Relaxed structures from a DFT study of the Σ57 (445)[1-10] symmetric tilt grain boundary in CsCl-type NiAl

They can include metastable forms and reference structures, such as a clean host or a free molecule. Learned potentials proposed many of the starting structures, and made any amorphous part.

One form of the boundary (68 Al and 68 Ni atoms), relaxed in r2SCAN:
136
Lattice="4.05 0 0 2.025 15.2883 0 0 0 26.5405" pbc="T T T"
Ni 3.037 12.412 0.271
Al 3.037 3.012 0.373
Ni 5.062 8.932 0.656
Al 3.037 14.802 0.831
Ni 3.037 5.397 0.952
Al 5.062 11.341 1.188
Ni 1.012 1.943 1.274
Al 3.037 7.843 1.518
Al 1.012 4.331 1.914
Ni 5.062 13.719 1.911
Al 3.037 0.87 2.224
Ni 3.037 10.267 2.175
Ni 1.012 6.749 2.383
Al 3.037 12.674 2.81
Ni 3.037 3.297 2.941
Al 5.062 9.173 3.07
Ni 3.037 15.089 3.308
Al 3.037 5.679 3.354
Ni 5.062 11.532 3.632
Al 1.012 2.246 3.806
Ni 3.037 8.138 3.977
Ni 1.012 4.609 4.392
Al 5.062 13.95 4.396
Ni 3.037 1.145 4.526
Al 3.037 10.587 4.643
Al 1.012 6.989 4.756
Ni 5.062 9.413 5.543
Al 1.012 0.302 5.738
Al 3.037 3.494 5.674
Ni 3.037 5.95 5.7
Ni 3.037 13.124 6
Al 5.062 11.726 6.199
Al 3.037 8.329 6.467
Ni 3.037 1.331 6.92
Ni 1.012 4.727 6.964
Ni 1.012 7.197 6.99
Ni 3.037 10.659 7.026
Al 5.062 14.22 7.186
Al 1.012 2.397 7.611
Al 3.037 5.922 8.045
Al 5.062 9.422 8.177
Ni 3.037 15.223 8.186
Ni 3.037 3.483 8.459
Al 3.037 12.678 8.51
Al 3.037 1.04 9.22
Ni 1.012 6.863 9.253
Ni 3.037 10.365 9.445
Al 1.012 4.481 9.483
Ni 5.062 13.896 9.628
Al 3.037 8.007 9.864
Ni 1.012 2.088 10.147
Al 5.062 11.482 10.17
Ni 3.037 5.56 10.481
Al 3.037 14.951 10.625
Ni 5.062 9.083 10.766
Al 3.037 3.16 11.041
Ni 3.037 12.542 11.084
Al 1.012 6.625 11.531
Ni 3.037 0.726 11.637
Al 3.037 10.143 11.792
Ni 1.012 4.215 11.973
Al 5.062 13.603 12.103
Ni 3.037 7.732 12.339
Al 1.012 1.806 12.613
Ni 5.062 11.211 12.713
Al 3.037 5.285 12.96
Ni 3.037 14.67 13.063
Al 5.062 8.803 13.253
Ni 3.037 2.876 13.541
Al 3.037 12.277 13.644
Ni 1.012 6.357 13.926
Al 3.037 0.486 14.101
Ni 3.037 9.891 14.222
Al 1.012 3.947 14.459
Ni 5.062 13.346 14.544
Al 3.037 7.445 14.788
Ni 1.012 1.57 15.181
Al 5.062 10.957 15.184
Ni 3.037 5.022 15.445
Al 3.037 14.418 15.494
Ni 5.062 8.539 15.654
Al 3.037 2.615 16.08
Ni 3.037 11.991 16.211
Al 1.012 6.115 16.34
Ni 3.037 0.2 16.578
Al 3.037 9.61 16.624
Ni 1.012 3.756 16.902
Al 5.062 13.043 17.076
Ni 3.037 7.15 17.247
Al 1.012 1.338 17.666
Ni 5.062 10.679 17.662
Ni 3.037 14.143 17.797
Al 3.037 4.701 17.913
Al 5.062 8.3 18.027
Ni 1.012 5.875 18.813
Al 3.037 11.795 18.944
Ni 3.037 9.338 18.971
Al 5.062 14.986 19.008
Ni 3.037 2.164 19.27
Al 1.012 3.563 19.469
Al 3.037 6.959 19.737
Ni 5.062 10.561 20.235
Ni 3.037 13.957 20.19
Ni 3.037 4.629 20.297
Ni 5.062 8.092 20.26
Al 1.012 1.069 20.457
Al 5.062 12.891 20.881
Al 3.037 9.367 21.316
Al 1.012 5.867 21.447
Ni 3.037 0.065 21.456
Ni 3.037 11.805 21.73
Al 3.037 2.61 21.78
Ni 5.062 8.425 22.523
Al 3.037 14.248 22.491
Ni 3.037 4.924 22.716
Al 5.062 10.808 22.753
Ni 1.012 1.392 22.898
Al 3.037 7.281 23.135
Al 1.012 3.806 23.441
Ni 5.062 13.2 23.417
Ni 3.037 9.729 23.751
Al 3.037 0.337 23.895
Ni 1.012 6.205 24.036
Al 3.037 12.129 24.311
Ni 3.037 2.746 24.354
Al 5.062 8.664 24.802
Ni 3.037 14.562 24.907
Al 3.037 5.145 25.062
Ni 5.062 11.073 25.243
Al 1.012 1.685 25.373
Ni 3.037 7.556 25.609
Al 5.062 13.482 25.884
Ni 1.012 4.078 25.983
Al 3.037 10.003 26.231
Ni 3.037 0.618 26.333
Al 1.012 6.486 26.523

One form of the boundary (70 Al and 70 Ni atoms), relaxed in r2SCAN:
140
Lattice="4.05 0 0 2.025 15.2883 0 0 0 27.2539" pbc="T T T"
Al 1.012 6.472 0.101
Ni 3.037 12.399 0.097
Al 3.037 3.001 0.604
Ni 5.062 8.89 0.682
Al 3.037 14.811 0.806
Ni 3.037 5.398 1.103
Al 5.062 11.306 1.103
Ni 1.012 1.898 1.498
Al 3.037 7.817 1.581
Ni 5.062 13.751 1.678
Al 1.012 4.301 2.116
Ni 3.037 10.211 2.179
Al 3.037 0.859 2.35
Ni 1.012 6.744 2.547
Al 3.037 12.639 2.509
Ni 3.037 3.247 3.188
Al 5.062 9.165 3.174
Ni 3.037 15.097 3.314
Al 3.037 5.627 3.53
Ni 5.062 11.59 3.56
Al 1.012 2.178 4.039
Ni 3.037 8.031 3.988
Al 5.062 14.026 4.169
Ni 1.012 4.562 4.604
Al 3.037 10.45 4.639
Ni 3.037 1.077 4.725
Ni 3.037 12.897 4.78
Al 1.012 6.999 4.962
Al 3.037 3.41 5.903
Ni 3.037 5.864 5.903
Al 3.037 15.285 5.927
Al 5.062 12.012 5.967
Ni 5.062 9.543 6.086
Al 3.037 8.193 6.494
Ni 3.037 1.173 7.121
Ni 3.037 13.062 7.123
Ni 1.012 4.666 7.181
Ni 1.012 7.127 7.244
Al 3.037 10.691 7.388
Al 5.062 14.138 7.723
Al 1.012 2.314 7.79
Al 3.037 5.922 8.313
Ni 5.062 11.7 8.391
Ni 3.037 3.424 8.617
Ni 3.037 15.249 8.557
Al 5.062 9.165 8.656
Al 3.037 12.797 9.389
Al 3.037 1.021 9.501
Ni 1.012 6.846 9.596
Al 1.012 4.451 9.697
Ni 3.037 10.377 9.8
Ni 5.062 13.904 10.205
Al 3.037 7.98 10.288
Ni 1.012 2.06 10.357
Ni 3.037 5.556 10.803
Al 5.062 11.45 10.807
Al 3.037 14.972 11.062
Ni 5.062 9.034 11.221
Al 3.037 3.156 11.251
Ni 3.037 12.535 11.774
Al 1.012 6.629 11.896
Ni 3.037 0.73 11.97
Ni 1.012 4.215 12.205
Al 3.037 10.13 12.265
Al 5.062 13.615 12.651
Al 1.012 1.826 12.85
Ni 3.037 7.728 12.777
Al 3.037 5.297 13.291
Ni 5.062 11.222 13.269
Ni 3.037 14.706 13.518
Ni 3.037 2.889 13.724
Al 5.062 8.816 13.728
Al 3.037 12.287 14.231
Ni 1.012 6.399 14.309
Al 3.037 0.478 14.433
Al 1.012 3.982 14.73
Ni 3.037 9.891 14.73
Ni 5.062 13.391 15.125
Al 3.037 7.471 15.208
Ni 1.012 1.538 15.305
Al 5.062 10.987 15.743
Ni 3.037 5.078 15.806
Al 3.037 14.43 15.977
Al 3.037 2.649 16.136
Ni 5.062 8.544 16.174
Al 1.012 6.123 16.801
Ni 3.037 12.041 16.815
Ni 3.037 0.191 16.941
Ni 1.012 3.698 17.187
Al 3.037 9.661 17.157
Ni 3.037 7.257 17.615
Al 5.062 13.111 17.665
Al 1.012 1.262 17.796
Ni 5.062 10.726 18.231
Al 3.037 4.838 18.266
Ni 3.037 2.391 18.407
Ni 3.037 14.212 18.352
Al 5.062 8.289 18.589
Ni 3.037 9.425 19.529
Al 3.037 11.878 19.53
Al 3.037 0.004 19.554
Al 1.012 3.276 19.594
Ni 1.012 5.745 19.713
Al 3.037 7.095 20.121
Ni 3.037 14.115 20.748
Ni 3.037 2.226 20.75
Ni 5.062 10.622 20.807
Ni 5.062 8.161 20.871
Al 3.037 4.597 21.015
Al 1.012 1.15 21.35
Al 5.062 12.975 21.417
Al 3.037 9.366 21.94
Ni 1.012 3.588 22.017
Ni 3.037 0.039 22.183
Ni 3.037 11.865 22.244
Al 1.012 6.124 22.283
Al 3.037 2.492 23.016
Al 3.037 14.267 23.128
Ni 5.062 8.442 23.223
Al 5.062 10.837 23.324
Ni 3.037 4.911 23.427
Ni 1.012 1.385 23.832
Al 3.037 7.308 23.915
Ni 5.062 13.228 23.984
Al 1.012 3.838 24.434
Ni 3.037 9.732 24.43
Al 3.037 0.316 24.689
Ni 1.012 6.254 24.848
Al 3.037 12.132 24.878
Ni 3.037 2.753 25.401
Al 5.062 8.659 25.523
Ni 3.037 14.558 25.597
Ni 5.062 11.074 25.832
Al 3.037 5.159 25.892
Al 1.012 1.673 26.278
Ni 3.037 7.56 26.404
Al 5.062 13.462 26.476
Ni 1.012 4.066 26.896
Al 3.037 9.991 26.918
Ni 3.037 0.583 27.145

One form of the boundary (64 Al and 64 Ni atoms), relaxed in r2SCAN:
128
Lattice="4.05 0 0 2.025 15.2883 0 0 0 24.9323" pbc="T T T"
Al 2.025 3.593 0.295
Ni 4.05 9.494 0.519
Al 4.05 0.114 0.601
Ni 2.025 5.992 0.895
Al 4.05 11.926 0.884
Ni 4.05 2.516 1.21
Al 2.025 8.45 1.524
Ni 4.05 14.35 1.613
Al 4.05 4.892 1.835
Ni 2.025 10.874 1.969
Al 2.025 1.435 2.067
Ni 4.05 7.313 2.296
Al 2.025 13.309 2.499
Ni 2.025 3.828 2.819
Al 4.05 9.798 2.983
Ni 4.05 0.371 3.064
Ni 4.05 12.232 3.192
Al 2.025 6.259 3.313
Al 4.05 2.71 3.788
Ni 2.025 8.8 4.066
Ni 4.05 5.139 4.308
Al 4.05 14.532 4.333
Ni 2.025 1.654 4.384
Al 2.025 11.308 4.423
Al 4.05 7.524 4.641
Al 2.025 4.016 5.313
Ni 4.05 0.611 5.618
Ni 4.05 12.347 5.577
Ni 2.025 6.468 5.692
Al 4.05 9.93 5.868
Al 2.025 13.516 6.196
Al 2.025 1.66 6.68
Al 4.05 5.271 6.866
Ni 4.05 7.631 6.891
Ni 2.025 11.115 6.892
Ni 4.05 14.557 7.083
Al 2.025 8.68 7.377
Ni 4.05 2.824 7.517
Al 4.05 12.174 7.886
Al 4.05 0.381 8.082
Ni 2.025 6.348 8.166
Al 2.025 3.905 8.399
Ni 4.05 9.769 8.372
Ni 2.025 13.279 8.732
Ni 2.025 1.462 9.078
Al 4.05 7.364 9.163
Al 2.025 10.853 9.348
Ni 4.05 4.925 9.392
Al 4.05 14.352 9.635
Al 4.05 2.543 9.981
Ni 2.025 8.472 9.954
Ni 4.05 11.921 10.292
Al 2.025 6.027 10.524
Ni 4.05 0.136 10.572
Ni 2.025 3.626 10.905
Al 4.05 9.541 10.887
Al 2.025 13.021 11.203
Al 2.025 1.211 11.546
Ni 4.05 7.113 11.55
Ni 2.025 10.615 11.822
Al 4.05 4.694 11.935
Ni 4.05 14.117 12.111
Al 2.025 8.215 12.38
Ni 4.05 2.278 12.452
Al 4.05 11.695 12.761
Ni 2.025 5.795 12.985
Al 2.025 15.174 13.067
Al 2.025 3.363 13.35
Ni 4.05 9.297 13.361
Ni 2.025 12.772 13.676
Al 4.05 6.838 13.99
Ni 2.025 0.938 14.079
Al 2.025 10.396 14.301
Ni 4.05 4.415 14.435
Al 4.05 13.853 14.533
Ni 2.025 7.975 14.762
Al 4.05 1.979 14.965
Ni 4.05 11.461 15.285
Al 2.025 5.49 15.449
Ni 2.025 14.918 15.53
Ni 2.025 3.056 15.658
Al 4.05 9.029 15.779
Al 2.025 12.578 16.255
Ni 4.05 6.489 16.532
Al 2.025 0.756 16.799
Ni 2.025 10.149 16.774
Al 4.05 3.98 16.889
Ni 4.05 13.634 16.85
Al 2.025 7.765 17.108
Al 4.05 11.272 17.779
Ni 2.025 2.942 18.043
Ni 2.025 14.677 18.084
Ni 4.05 8.82 18.158
Al 2.025 5.359 18.334
Al 4.05 1.772 18.662
Al 4.05 13.628 19.146
Al 2.025 10.017 19.332
Ni 4.05 4.174 19.358
Ni 2.025 7.658 19.357
Ni 2.025 0.732 19.549
Al 4.05 6.609 19.843
Ni 2.025 12.464 19.984
Al 2.025 3.115 20.353
Al 2.025 14.907 20.548
Ni 4.05 8.94 20.632
Ni 2.025 5.52 20.838
Al 4.05 11.383 20.865
Ni 4.05 2.009 21.198
Ni 4.05 13.826 21.545
Al 2.025 7.924 21.629
Al 4.05 4.436 21.814
Ni 2.025 10.364 21.858
Al 2.025 0.937 22.101
Ni 4.05 6.816 22.421
Al 2.025 12.745 22.447
Ni 2.025 3.368 22.759
Al 4.05 9.261 22.99
Ni 2.025 15.152 23.038
Al 2.025 5.748 23.353
Ni 4.05 11.662 23.371
Al 4.05 2.267 23.669
Ni 2.025 8.175 24.016
Al 4.05 14.077 24.012
Ni 4.05 4.673 24.288
Al 2.025 10.595 24.401
Ni 2.025 1.171 24.577
Al 4.05 7.073 24.846
Ni 2.025 13.01 24.918

The cleaved cell (68 Al and 68 Ni atoms), relaxed in r2SCAN:
136
Lattice="4.05 0 0 2.025 15.2883 0 0 0 39.5405" pbc="T T F"
Ni 3.038 1.281 6.056
Al 5.063 14.261 6.375
Al 1.013 2.336 6.69
Ni 3.038 15.15 7.243
Al 5.063 9.372 7.48
Ni 3.038 3.322 7.725
Al 3.038 12.724 7.739
Ni 1.013 6.923 8.103
Al 3.038 1.008 8.309
Al 1.013 4.5 8.448
Ni 3.038 10.376 8.403
Al 3.038 7.95 8.751
Ni 5.063 13.872 8.754
Ni 1.013 2.103 9.23
Al 5.063 11.476 9.25
Ni 3.038 5.552 9.375
Al 3.038 14.962 9.704
Ni 5.063 9.053 9.859
Al 3.038 3.174 10.117
Ni 3.038 12.548 10.224
Al 1.013 6.616 10.411
Ni 3.038 0.757 10.721
Al 3.038 10.134 10.789
Ni 1.013 4.24 11.014
Al 5.063 13.612 11.203
Ni 3.038 7.706 11.26
Al 1.013 1.824 11.674
Ni 5.063 11.202 11.78
Al 3.038 5.308 11.915
Ni 3.038 14.687 12.149
Al 5.063 8.775 12.268
Ni 3.038 2.904 12.592
Al 3.038 12.275 12.716
Ni 1.013 6.347 12.877
Al 3.038 0.498 13.169
Ni 3.038 9.88 13.233
Al 1.013 3.958 13.49
Ni 5.063 13.342 13.647
Al 3.038 7.438 13.767
Ni 1.013 1.567 14.223
Al 5.063 10.947 14.23
Ni 3.038 5.022 14.446
Al 3.038 14.428 14.562
Ni 5.063 8.528 14.658
Al 3.038 2.622 15.124
Al 1.013 6.12 15.333
Ni 3.038 12.004 15.271
Ni 3.038 0.207 15.632
Al 3.038 9.602 15.64
Ni 1.013 3.769 15.929
Ni 3.038 7.149 16.245
Al 5.063 13.044 16.158
Al 1.013 1.354 16.711
Ni 5.063 10.679 16.69
Al 3.038 4.716 16.935
Ni 3.038 14.158 16.851
Al 5.063 8.296 17.04
Ni 1.013 5.888 17.828
Ni 3.038 9.342 17.99
Al 3.038 11.798 17.981
Al 5.063 15.007 18.056
Ni 3.038 2.175 18.33
Al 1.013 3.577 18.493
Al 3.038 6.97 18.748
Ni 5.063 10.574 19.244
Ni 3.038 13.97 19.229
Ni 3.038 4.644 19.33
Ni 5.063 8.104 19.283
Al 1.013 1.088 19.504
Al 5.063 12.899 19.901
Al 3.038 9.368 20.341
Ni 3.038 0.082 20.494
Al 1.013 5.878 20.478
Al 3.038 2.622 20.831
Ni 3.038 11.815 20.757
Al 3.038 14.264 21.519
Ni 5.063 8.414 21.558
Ni 3.038 4.93 21.757
Al 5.063 10.8 21.766
Ni 1.013 1.4 21.955
Al 3.038 7.283 22.172
Ni 5.063 13.204 22.414
Al 1.013 3.811 22.488
Ni 3.038 9.725 22.786
Al 3.038 0.348 22.935
Ni 1.013 6.213 23.093
Al 3.038 12.127 23.309
Ni 3.038 2.75 23.416
Al 5.063 8.661 23.837
Ni 3.038 14.565 23.928
Al 3.038 5.143 24.101
Ni 5.063 11.072 24.259
Al 1.013 1.692 24.438
Ni 3.038 7.548 24.659
Al 5.063 13.485 24.865
Ni 1.013 4.089 25.023
Al 3.038 9.995 25.251
Ni 3.038 0.621 25.39
Al 1.013 6.49 25.596
Ni 3.038 12.412 25.786
Al 3.038 3.006 25.973
Ni 5.063 8.911 26.241
Al 3.038 14.824 26.375
Ni 3.038 5.408 26.516
Al 5.063 11.341 26.752
Ni 1.013 1.938 26.932
Al 3.038 7.846 27.124
Ni 5.063 13.755 27.353
Al 1.013 4.332 27.498
Ni 3.038 10.267 27.705
Al 3.038 0.871 27.884
Ni 1.013 6.775 28.037
Al 3.038 12.678 28.271
Ni 3.038 3.254 28.504
Al 5.063 9.193 28.692
Ni 3.038 15.077 28.831
Al 3.038 5.675 28.914
Ni 5.063 11.613 29.221
Al 1.013 2.236 29.502
Ni 3.038 8.103 29.587
Ni 1.013 4.652 29.923
Al 5.063 14.019 29.884
Al 3.038 10.492 30.12
Ni 3.038 1.137 30.291
Al 1.013 7.045 30.494
Ni 3.038 12.909 30.709
Al 3.038 3.543 31.056
Al 1.013 0.066 31.237
Ni 3.038 5.989 31.23
Ni 5.063 9.432 31.223
Al 5.063 11.911 31.723
Al 3.038 8.373 32.142
Ni 1.013 4.848 32.316
Ni 3.038 10.801 32.35
Ni 1.013 7.13 32.821
Al 3.038 5.739 33.484

The cleaved cell (68 Al and 68 Ni atoms), relaxed in r2SCAN:
136
Lattice="4.05 0 0 2.025 15.2883 0 0 0 39.5405" pbc="T T F"
Al 1.013 0.269 6.799
Ni 3.038 6.03 6.783
Al 3.038 3.66 7.109
Al 3.038 8.449 7.291
Al 5.063 11.614 7.285
Ni 3.038 13.088 7.348
Ni 3.038 1.302 7.749
Ni 1.013 7.19 7.654
Ni 1.013 4.776 8.023
Ni 3.038 10.674 8.061
Al 5.063 14.189 8.11
Al 1.013 2.393 8.563
Al 3.038 5.947 9.006
Al 5.063 9.346 9.097
Ni 3.038 15.193 9.193
Ni 3.038 3.465 9.577
Al 3.038 12.711 9.651
Ni 1.013 6.903 10.049
Al 3.038 1.036 10.138
Ni 3.038 10.359 10.403
Al 1.013 4.503 10.488
Ni 5.063 13.917 10.651
Al 3.038 8.009 10.813
Ni 1.013 2.113 11.099
Al 5.063 11.469 11.166
Ni 3.038 5.588 11.428
Al 3.038 14.966 11.618
Ni 5.063 9.062 11.711
Al 3.038 3.166 12.039
Ni 3.038 12.537 12.127
Al 1.013 6.639 12.413
Ni 3.038 0.741 12.608
Al 3.038 10.132 12.755
Ni 1.013 4.237 12.973
Al 5.063 13.613 13.102
Ni 3.038 7.714 13.279
Al 1.013 1.819 13.577
Ni 5.063 11.216 13.698
Al 3.038 5.294 13.92
Ni 3.038 14.682 14.055
Al 5.063 8.799 14.204
Ni 3.038 2.877 14.521
Al 3.038 12.278 14.642
Ni 1.013 6.363 14.855
Al 3.038 0.492 15.079
Ni 3.038 9.889 15.186
Al 1.013 3.958 15.438
Ni 5.063 13.353 15.548
Al 3.038 7.446 15.746
Ni 1.013 1.577 16.135
Al 5.063 10.956 16.164
Ni 3.038 5.026 16.411
Al 3.038 14.431 16.478
Ni 5.063 8.537 16.61
Al 3.038 2.623 17.06
Ni 3.038 12.003 17.189
Al 1.013 6.122 17.298
Ni 3.038 0.209 17.551
Al 3.038 9.613 17.589
Ni 1.013 3.767 17.883
Al 5.063 13.048 18.064
Ni 3.038 7.158 18.208
Al 1.013 1.351 18.631
Ni 5.063 10.684 18.637
Ni 3.038 14.155 18.772
Al 3.038 4.717 18.888
Al 5.063 8.303 18.99
Ni 1.013 5.892 19.787
Ni 3.038 9.348 19.937
Al 3.038 11.802 19.914
Al 5.063 15.002 19.978
Ni 3.038 2.182 20.229
Al 1.013 3.581 20.451
Al 3.038 6.976 20.705
Ni 5.063 8.115 21.229
Ni 5.063 10.577 21.193
Ni 3.038 13.968 21.153
Ni 3.038 4.649 21.281
Al 1.013 1.08 21.424
Al 5.063 12.899 21.835
Al 3.038 9.358 22.289
Ni 3.038 0.077 22.42
Al 1.013 5.893 22.436
Al 3.038 2.62 22.747
Ni 3.038 11.812 22.691
Al 3.038 14.255 23.446
Ni 5.063 8.393 23.505
Ni 3.038 4.929 23.708
Al 5.063 10.786 23.698
Ni 1.013 1.4 23.866
Al 3.038 7.274 24.152
Al 1.013 3.805 24.404
Ni 5.063 13.189 24.353
Ni 3.038 9.716 24.724
Al 3.038 0.337 24.853
Ni 1.013 6.183 25.058
Ni 3.038 2.751 25.318
Al 3.038 12.117 25.252
Al 5.063 8.63 25.777
Ni 3.038 14.549 25.855
Al 3.038 5.14 26.079
Ni 5.063 11.051 26.174
Al 1.013 1.677 26.345
Ni 3.038 7.527 26.656
Al 5.063 13.47 26.812
Ni 1.013 4.059 26.936
Al 3.038 9.986 27.193
Ni 3.038 0.618 27.287
Al 1.013 6.467 27.569
Ni 3.038 12.4 27.746
Al 3.038 3.011 27.897
Ni 5.063 8.906 28.15
Al 3.038 14.8 28.317
Ni 3.038 5.413 28.565
Al 5.063 11.327 28.679
Ni 1.013 1.935 28.804
Al 3.038 7.828 29.109
Ni 5.063 13.695 29.304
Al 1.013 4.311 29.405
Ni 3.038 10.283 29.631
Al 3.038 0.854 29.718
Ni 1.013 6.733 30.023
Al 3.038 12.661 30.283
Ni 3.038 3.277 30.433
Al 5.063 9.17 30.52
Ni 3.038 15.077 30.77
Al 3.038 5.663 31.092
Ni 5.063 11.557 31.139
Al 1.013 2.184 31.362
Ni 3.038 8.117 31.555
Ni 1.013 4.622 31.717
Al 5.063 13.959 31.724
Ni 3.038 1.025 31.977
Al 3.038 10.557 32.151
Al 1.013 7.032 32.449
Ni 5.063 9.398 32.758
